Relaxed crystal structures

YWO4Br (C2/m), relaxed in r2SCAN:
{"group": "C2/m", "cell": {"a": 10.495, "b": 7.224, "c": 6.917, "beta": 107.15}, "sites": [["Y", "4i", 0.2312, 0, 0.1218], ["W", "4i", 0.3653, 0, 0.7355], ["O", "4i", 0.3012, 0, 0.4701], ["O", "4i", 0.4586, 0, 0.1945], ["O", "8j", 0.1968, 0.3092, 0.1527], ["Br", "4i", 0.0125, 0, 0.7548]]}

Cs2BaW2O8 (R-3m), relaxed in PBEsol:
{"group": "R-3m", "cell": {"a": 6.161, "c": 23.099}, "sites": [["Ba", "3a", 0, 0, 0], ["Cs", "6c", 0, 0, 0.196], ["W", "6c", 0, 0, 0.3963], ["O", "6c", 0, 0, 0.3197], ["O", "18h", 0.8411, 0.1589, 0.421]]}

Cs2BaW2O8 (R-3m), relaxed in r2SCAN:
{"group": "R-3m", "cell": {"a": 6.211, "c": 23.306}, "sites": [["Ba", "3a", 0, 0, 0], ["Cs", "6c", 0, 0, 0.196], ["W", "6c", 0, 0, 0.3965], ["O", "6c", 0, 0, 0.3207], ["O", "18h", 0.8426, 0.1574, 0.4209]]}

Cs2BaW2O8 (C2/c), relaxed in r2SCAN:
{"group": "C2/c", "cell": {"a": 15.787, "b": 6.251, "c": 10.95, "beta": 104.96}, "sites": [["Cs", "8f", 0.206, 0.2426, 0.1506], ["Ba", "4e", 0, 0.8076, 0.25], ["W", "8f", 0.0949, 0.259, 0.4476], ["O", "8f", 0.0169, 0.187, 0.1091], ["O", "8f", 0.1152, 0.4861, 0.8867], ["O", "8f", 0.1238, 0.267, 0.6163], ["O", "8f", 0.1538, 0.0516, 0.3938]]}

Na2WO4 (Fd-3m), relaxed in PBEsol:
{"group": "Fd-3m", "origin": 2, "cell": {"a": 9.109}, "sites": [["W", "8a", 0.125, 0.125, 0.125], ["Na", "16d", 0.5, 0.5, 0.5], ["O", "32e", 0.2383, 0.2383, 0.2383]]}

CsLiWO4 (P31c), relaxed in PBEsol:
{"group": "P31c", "cell": {"a": 5.671, "c": 9.691}, "sites": [["Cs", "2a", 0, 0, 0], ["Li", "2b", "1/3", "2/3", 0.1656], ["W", "2b", "1/3", "2/3", 0.7812], ["O", "2b", "1/3", "2/3", 0.9652], ["O", "6c", 0.0196, 0.3885, 0.7221]]}

BeWO4 (F-43m), relaxed in PBEsol:
{"group": "F-43m", "cell": {"a": 7.818}, "sites": [["Be", "4a", 0, 0, 0], ["W", "4c", 0.25, 0.25, 0.25], ["O", "16e", 0.1193, 0.1193, 0.1193]]}

CsLiWO4 (P21/c), relaxed in r2SCAN:
{"group": "P2_1/n", "cell": {"a": 5.775, "b": 9.315, "c": 9.954, "beta": 89.88}, "sites": [["Cs", "4e", 0.262, 0.5043, 0.7735], ["Li", "4e", 0.2418, 0.305, 0.4108], ["W", "4e", 0.2416, 0.2016, 0.0751], ["O", "4e", 0.2494, 0.0116, 0.0769], ["O", "4e", 0.1309, 0.2631, 0.232], ["O", "4e", 0.0567, 0.261, 0.943], ["O", "4e", 0.5261, 0.2694, 0.0467]]}
